Relaxed structures from a DFT study of the reaction N2* → 2 N* on Ir(111) precovered with 13.6 F per nm²

They can include metastable forms and reference structures, such as a clean host or a free molecule. Learned potentials proposed many of the starting structures, and made any amorphous part.

A slab (F14Ir96), relaxed in rev-vdW-DF2 with the first 64 atoms held:
110
Lattice="10.9144 0 0 -5.4572 9.4522 0 0 0 27.5" pbc="T T F"
Ir 1.364 0.788 6
Ir 4.093 0.788 6
Ir 6.822 0.788 6
Ir 9.55 0.788 6
Ir 0 3.151 6
Ir 2.729 3.151 6
Ir 5.457 3.151 6
Ir 8.186 3.151 6
Ir -1.364 5.514 6
Ir 1.364 5.514 6
Ir 4.093 5.514 6
Ir 6.822 5.514 6
Ir -2.729 7.877 6
Ir 0 7.877 6
Ir 2.729 7.877 6
Ir 5.457 7.877 6
Ir 0 0 8.228
Ir 2.729 0 8.228
Ir 5.457 0 8.228
Ir 8.186 0 8.228
Ir -1.364 2.363 8.228
Ir 1.364 2.363 8.228
Ir 4.093 2.363 8.228
Ir 6.822 2.363 8.228
Ir -2.729 4.726 8.228
Ir 0 4.726 8.228
Ir 2.729 4.726 8.228
Ir 5.457 4.726 8.228
Ir -4.093 7.089 8.228
Ir -1.364 7.089 8.228
Ir 1.364 7.089 8.228
Ir 4.093 7.089 8.228
Ir 0 1.575 10.456
Ir 2.729 1.575 10.456
Ir 5.457 1.575 10.456
Ir 8.186 1.575 10.456
Ir -1.364 3.938 10.456
Ir 1.364 3.938 10.456
Ir 4.093 3.938 10.456
Ir 6.822 3.938 10.456
Ir -2.729 6.301 10.456
Ir 0 6.301 10.456
Ir 2.729 6.301 10.456
Ir 5.457 6.301 10.456
Ir -4.093 8.665 10.456
Ir -1.364 8.665 10.456
Ir 1.364 8.665 10.456
Ir 4.093 8.665 10.456
Ir 1.364 0.788 12.684
Ir 4.093 0.788 12.684
Ir 6.822 0.788 12.684
Ir 9.55 0.788 12.684
Ir 0 3.151 12.684
Ir 2.729 3.151 12.684
Ir 5.457 3.151 12.684
Ir 8.186 3.151 12.684
Ir -1.364 5.514 12.684
Ir 1.364 5.514 12.684
Ir 4.093 5.514 12.684
Ir 6.822 5.514 12.684
Ir -2.729 7.877 12.684
Ir 0 7.877 12.684
Ir 2.729 7.877 12.684
Ir 5.457 7.877 12.684
Ir 5.458 0.003 14.949
Ir 1.367 2.335 14.914
Ir -1.361 2.359 14.944
Ir 4.101 2.356 14.943
Ir -0.012 4.729 14.91
Ir 2.746 4.716 14.881
Ir 5.467 4.722 14.943
Ir 8.184 4.724 14.949
Ir -1.366 7.09 14.949
Ir 1.355 7.098 14.91
Ir 4.118 7.1 14.914
Ir -5.453 9.45 14.948
Ir 2.734 9.451 14.944
Ir 6.825 2.361 14.95
Ir -4.082 7.085 14.952
Ir -2.72 9.445 14.952
Ir 1.382 3.957 17.034
Ir 2.721 6.277 17.034
Ir 0.017 1.589 17.094
Ir 2.724 1.595 17.095
Ir 5.456 1.577 17.097
Ir 8.194 1.57 17.096
Ir -1.333 3.939 17.092
Ir 6.82 3.938 17.097
Ir 4.061 3.956 17.091
Ir -2.717 6.295 17.101
Ir 0.042 6.277 17.091
Ir 5.438 6.295 17.095
Ir 1.38 8.637 17.092
Ir 4.09 8.643 17.094
Ir -4.088 8.661 17.102
Ir -1.354 8.657 17.101
F 0.035 1.611 18.99
F 2.714 1.615 18.992
F 5.457 1.578 18.986
F 8.199 1.568 18.984
F -1.307 3.937 18.989
F 6.819 3.937 18.986
F 3.982 4.002 18.999
F 0.109 6.238 19
F -2.711 6.291 18.989
F 5.415 6.294 18.992
F 1.394 8.615 18.989
F 4.079 8.616 18.99
F -4.087 8.661 18.991
F -1.347 8.654 18.989
